Relaxed structures: P-6m2 GaSe(0001) on C2221 Y3TaO7(110)

4 cells of GaSe(0001) on 1 of Y3TaO7(110), with [10-10] along [1-10]; the film is strained by −1.3% and −1.4% in the plane and +1.0% along its normal. The learned potential PET-MAD placed the film on the substrate, for up to three pairs of terminations. DFT then relaxed up to 6 Å on each side of the interface, with the rest of the substrate held and the rest of the film rigid, and the same atoms of each slab alone.

The strained slab of P-6m2 GaSe(0001) alone (32 Ga and 32 Se atoms), relaxed in r2SCAN+rVV10:
64
Lattice="6.424 0 0 0 7.4245 0 0 0 43.2" pbc="T T F"
Se 0.035 0.008 7.062
Se 3.247 1.865 7.06
Se 0.033 3.72 7.061
Se 3.246 5.576 7.06
Ga 2.176 0.008 8.244
Ga 5.387 1.863 8.244
Ga 2.175 3.72 8.243
Ga 5.386 5.576 8.243
Ga 2.176 0.009 10.681
Ga 5.389 1.866 10.68
Ga 2.177 3.722 10.68
Ga 5.388 5.578 10.68
Se 0.034 0.011 11.858
Se 3.246 1.867 11.858
Se 0.034 3.723 11.858
Se 3.246 5.579 11.858
Se 2.178 0.013 15.16
Se 5.39 1.87 15.16
Se 2.178 3.726 15.16
Se 5.39 5.582 15.16
Ga 4.32 0.014 16.336
Ga 1.108 1.87 16.336
Ga 4.32 3.726 16.336
Ga 1.108 5.582 16.336
Ga 4.319 0.012 18.77
Ga 1.107 1.868 18.77
Ga 4.319 3.724 18.77
Ga 1.107 5.58 18.77
Se 2.177 0.012 19.949
Se 5.389 1.868 19.949
Se 2.177 3.724 19.949
Se 5.389 5.58 19.949
Se 0.034 0.016 23.248
Se 3.246 1.872 23.248
Se 0.034 3.728 23.248
Se 3.246 5.584 23.248
Ga 2.176 0.015 24.427
Ga 5.388 1.872 24.427
Ga 2.176 3.728 24.427
Ga 5.388 5.584 24.427
Ga 2.176 0.01 26.86
Ga 5.388 1.866 26.86
Ga 2.176 3.723 26.86
Ga 5.388 5.579 26.86
Se 0.034 0.011 28.041
Se 3.246 1.867 28.041
Se 0.034 3.723 28.041
Se 3.246 5.579 28.041
Se 2.178 0.013 31.342
Se 5.39 1.87 31.342
Se 2.178 3.726 31.342
Se 5.39 5.582 31.342
Ga 4.321 0.013 32.52
Ga 1.109 1.869 32.52
Ga 4.321 3.725 32.52
Ga 1.109 5.582 32.52
Ga 4.32 0.01 34.958
Ga 1.108 1.866 34.958
Ga 4.32 3.722 34.958
Ga 1.108 5.578 34.958
Se 2.179 0.011 36.14
Se 5.391 1.867 36.14
Se 2.179 3.723 36.14
Se 5.391 5.579 36.14

The interface (32 Ga, 42 O, 32 Se, 6 Ta and 18 Y atoms), relaxed in r2SCAN+rVV10:
130
Lattice="6.424 0 0 0 7.4245 0 0 0 64" pbc="T T F"
O 3.732 2.911 7.444
O 6.274 3.998 8.617
O 6.212 7.154 8.603
O 3.835 5.577 8.712
O 2.575 0.383 8.882
Ta 4.356 3.655 8.915
Y 0.972 1.955 9.052
Y 1.386 5.593 9.055
Ta 4.405 7.366 9.24
O 5.034 1.823 9.586
O 2.386 3.604 9.664
O 4.543 3.871 11.118
O 4.414 7.16 11.084
O 1.075 1.746 11.181
O 1.115 5.653 11.237
Y 5.363 1.853 11.904
Y 2.407 3.727 11.905
Y 5.491 5.468 12.313
Y 2.109 0 12.359
O 3.306 1.867 12.93
O 3.402 5.568 12.984
O 6.317 0.188 13.188
O 6.19 3.405 13.284
O 1.991 7.236 14.682
O 1.942 4.02 14.833
O 5.908 5.568 14.768
Ta 0.054 0 15.183
Y 3.046 1.91 15.174
Ta 0.062 3.712 15.171
Y 3.494 5.622 15.179
O 4.599 0.308 15.52
O 0.632 1.856 15.585
O 4.549 3.524 15.671
O 0.35 7.117 17.069
O 0.224 3.9 17.165
O 3.138 1.856 17.369
O 3.221 5.568 17.428
Y 1.034 1.802 18.001
Y 4.434 3.712 18.053
Y 4.208 0 18.37
Y 1.185 5.515 18.423
O 5.422 1.856 18.995
O 5.505 5.568 19.054
O 1.995 0.188 19.259
O 1.869 3.405 19.355
O 4.084 3.964 20.798
O 1.601 5.566 20.84
O 4.087 7.228 20.758
Ta 2.144 0.008 21.214
Ta 2.219 3.71 21.235
Y 5.148 1.918 21.271
Y 5.582 5.581 21.254
O 2.719 1.84 21.63
O 0.259 0.275 21.718
O 0.294 3.489 21.705
O 2.49 7.098 23.087
O 2.464 3.877 23.242
O 5.237 5.427 23.43
O 5.125 2.093 23.469
Y 0.281 3.703 24.02
Y 3.12 1.583 24.103
Y 6.295 7.401 24.297
Y 3.214 5.648 24.485
O 1.101 1.783 24.839
O 1.076 5.604 25.033
O 4.261 0.024 25.182
Se 0.026 0.003 27.543
Se 3.251 1.875 27.512
Se 0.018 3.703 27.514
Se 3.255 5.535 27.601
Ga 2.163 0.022 28.68
Ga 5.385 1.859 28.707
Ga 2.154 3.676 28.718
Ga 5.423 5.56 28.719
Ga 2.18 0.002 31.125
Ga 5.383 1.855 31.134
Ga 2.165 3.707 31.143
Ga 5.392 5.565 31.141
Se 3.243 1.854 32.314
Se 0.031 3.71 32.314
Se 3.243 5.566 32.314
Se 0.031 7.422 32.314
Se 4.312 0.001 35.614
Se 1.099 1.857 35.614
Se 4.312 3.714 35.614
Se 1.099 5.57 35.614
Ga 0.03 0.001 36.792
Ga 3.242 1.857 36.792
Ga 0.03 3.714 36.792
Ga 3.242 5.57 36.792
Ga 3.242 1.852 39.226
Ga 0.03 3.708 39.226
Ga 3.242 5.564 39.226
Ga 0.03 7.421 39.226
Se 1.1 1.852 40.407
Se 4.312 3.708 40.407
Se 1.1 5.565 40.407
Se 4.312 7.421 40.407
Se 3.244 1.855 43.708
Se 0.032 3.711 43.708
Se 3.244 5.568 43.708
Se 0.032 7.424 43.708
Ga 2.174 -0.001 44.884
Ga 5.386 1.855 44.884
Ga 2.174 3.712 44.884
Ga 5.386 5.568 44.884
Ga 5.385 1.854 47.318
Ga 2.173 3.71 47.318
Ga 5.385 5.566 47.318
Ga 2.173 7.422 47.318
Se 3.243 1.854 48.497
Se 0.031 3.71 48.497
Se 3.243 5.566 48.497
Se 0.031 7.422 48.497
Se 4.312 0.001 51.797
Se 1.099 1.857 51.797
Se 4.312 3.714 51.797
Se 1.099 5.57 51.797
Ga 0.03 0.001 52.974
Ga 3.242 1.857 52.974
Ga 0.03 3.713 52.974
Ga 3.242 5.57 52.974
Ga 3.241 1.855 55.412
Ga 0.029 3.711 55.412
Ga 3.241 5.567 55.412
Ga 0.029 7.423 55.412
Se 4.312 0 56.593
Se 1.1 1.856 56.593
Se 4.312 3.712 56.593
Se 1.1 5.568 56.593

The strained slab of P-6m2 GaSe(0001) alone (32 Ga and 32 Se atoms), relaxed in r2SCAN+rVV10:
64
Lattice="6.424 0 0 0 7.4245 0 0 0 43.2" pbc="T T F"
Se 0.039 0.008 7.062
Se 3.251 1.864 7.063
Se 0.038 3.72 7.061
Se 3.25 5.575 7.062
Ga 2.18 0.006 8.245
Ga 5.392 1.863 8.244
Ga 2.178 3.719 8.244
Ga 5.391 5.575 8.244
Ga 2.18 0.01 10.682
Ga 5.392 1.866 10.682
Ga 2.18 3.722 10.682
Ga 5.391 5.579 10.682
Se 0.037 0.011 11.859
Se 3.249 1.867 11.859
Se 0.037 3.723 11.859
Se 3.249 5.579 11.859
Se 4.318 0.014 15.159
Se 1.106 1.87 15.159
Se 4.318 3.727 15.159
Se 1.106 5.583 15.159
Ga 0.036 0.014 16.338
Ga 3.248 1.87 16.338
Ga 0.036 3.726 16.338
Ga 3.248 5.582 16.338
Ga 0.037 0.009 18.771
Ga 3.248 1.865 18.771
Ga 0.037 3.721 18.771
Ga 3.248 5.577 18.771
Se 4.318 0.009 19.952
Se 1.106 1.865 19.952
Se 4.318 3.721 19.952
Se 1.106 5.577 19.952
Se 0.038 0.012 23.253
Se 3.25 1.868 23.253
Se 0.038 3.724 23.253
Se 3.25 5.581 23.253
Ga 2.18 0.012 24.43
Ga 5.392 1.868 24.43
Ga 2.18 3.724 24.43
Ga 5.392 5.581 24.43
Ga 2.18 0.01 26.863
Ga 5.392 1.866 26.863
Ga 2.18 3.723 26.863
Ga 5.392 5.579 26.863
Se 0.037 0.011 28.042
Se 3.249 1.867 28.042
Se 0.037 3.723 28.042
Se 3.249 5.579 28.042
Se 4.318 0.014 31.342
Se 1.106 1.87 31.342
Se 4.318 3.727 31.342
Se 1.106 5.583 31.342
Ga 0.037 0.014 32.52
Ga 3.249 1.87 32.52
Ga 0.037 3.726 32.52
Ga 3.249 5.582 32.52
Ga 0.035 0.012 34.957
Ga 3.247 1.868 34.957
Ga 0.035 3.724 34.957
Ga 3.247 5.58 34.957
Se 4.318 0.013 36.139
Se 1.106 1.869 36.139
Se 4.318 3.725 36.139
Se 1.106 5.581 36.139

The interface (32 Ga, 42 O, 32 Se, 6 Ta and 18 Y atoms), relaxed in r2SCAN+rVV10:
130
Lattice="6.424 0 0 0 7.4245 0 0 0 64" pbc="T T F"
O 2.3 3.737 7.708
O 5.466 1.874 7.856
O 5.433 5.501 8.064
Y 3.35 1.954 8.415
Y 0.265 3.684 8.562
Y 3.425 5.281 8.825
Y 6.245 7.416 8.903
O 1.406 5.785 9.445
O 1.305 1.722 9.476
O 4.07 0.171 9.683
O 4.047 3.376 9.839
O 6.279 3.981 11.221
O 6.242 7.205 11.218
O 3.817 5.548 11.292
Y 1.382 5.624 11.643
Y 0.97 1.871 11.66
Ta 4.402 3.713 11.712
Ta 4.317 7.417 11.687
O 2.455 0.242 12.133
O 4.941 1.852 12.098
O 2.455 3.516 12.181
O 4.671 7.117 13.571
O 4.545 3.9 13.667
O 1.036 1.856 13.872
O 1.118 5.568 13.93
Y 5.355 1.802 14.503
Y 2.332 3.712 14.555
Y 2.106 0 14.873
Y 5.507 5.515 14.925
O 3.32 1.856 15.498
O 3.402 5.568 15.556
O 6.317 0.188 15.761
O 6.19 3.405 15.857
O 5.908 5.568 17.341
O 1.991 7.236 17.255
O 1.942 4.02 17.405
Y 3.046 1.91 17.747
Ta 0.062 3.712 17.743
Ta 0.054 0 17.755
Y 3.494 5.622 17.752
O 4.599 0.308 18.093
O 0.632 1.856 18.158
O 4.549 3.524 18.243
O 0.35 7.117 19.641
O 0.224 3.9 19.737
O 3.149 1.831 19.931
O 3.229 5.576 19.988
Y 1.053 1.76 20.594
Y 4.44 3.711 20.576
Y 4.189 0.014 20.96
Y 1.174 5.541 21.008
O 5.459 1.951 21.66
O 5.463 5.47 21.721
O 2.013 0.145 21.812
O 2.116 3.421 21.838
O 4.2 7.376 23.175
O 1.479 5.517 23.289
Ta 2.136 3.655 23.683
Y 5.16 1.901 23.875
O 4.006 4.044 23.936
Y 5.529 5.692 23.875
Ta 2.208 7.358 23.888
O 2.69 1.848 24.209
O 0.315 0.283 24.291
O 0.332 3.433 24.297
O 2.978 6.462 25.249
Se 5.162 2.426 27.233
Se 1.945 4.305 27.209
Se 5.193 6.148 27.238
Se 1.92 0.643 27.308
Ga 4.075 0.581 28.409
Ga 0.886 2.488 28.449
Ga 4.077 4.3 28.384
Ga 0.899 6.166 28.421
Ga 4.101 0.587 30.843
Ga 4.094 4.302 30.833
Ga 0.887 6.155 30.846
Ga 0.871 2.462 30.859
Se 1.951 0.593 32.023
Se 5.163 2.449 32.023
Se 1.951 4.305 32.023
Se 5.163 6.161 32.023
Se 4.095 0.595 35.325
Se 0.883 2.452 35.325
Se 4.095 4.308 35.325
Se 0.883 6.164 35.325
Ga 6.237 0.596 36.501
Ga 3.025 2.452 36.501
Ga 6.237 4.308 36.501
Ga 3.025 6.164 36.501
Ga 6.236 0.594 38.935
Ga 3.024 2.45 38.935
Ga 6.236 4.306 38.935
Ga 3.024 6.162 38.935
Se 4.094 0.594 40.114
Se 0.882 2.45 40.114
Se 4.094 4.306 40.114
Se 0.882 6.162 40.114
Se 1.95 0.598 43.413
Se 5.162 2.454 43.413
Se 1.95 4.31 43.413
Se 5.162 6.166 43.413
Ga 4.093 0.598 44.592
Ga 0.88 2.454 44.592
Ga 4.093 4.31 44.592
Ga 0.88 6.166 44.592
Ga 4.093 0.592 47.025
Ga 0.881 2.448 47.025
Ga 4.093 4.304 47.025
Ga 0.881 6.161 47.025
Se 1.951 0.593 48.206
Se 5.163 2.449 48.206
Se 1.951 4.305 48.206
Se 5.163 6.161 48.206
Se 4.095 0.595 51.507
Se 0.883 2.452 51.507
Se 4.095 4.308 51.507
Se 0.883 6.164 51.507
Ga 6.238 0.595 52.685
Ga 3.026 2.451 52.685
Ga 6.238 4.308 52.685
Ga 3.026 6.164 52.685
Ga 6.237 0.592 55.123
Ga 3.025 2.448 55.123
Ga 6.237 4.304 55.123
Ga 3.025 6.16 55.123
Se 4.096 0.593 56.305
Se 0.884 2.449 56.305
Se 4.096 4.305 56.305
Se 0.884 6.161 56.305
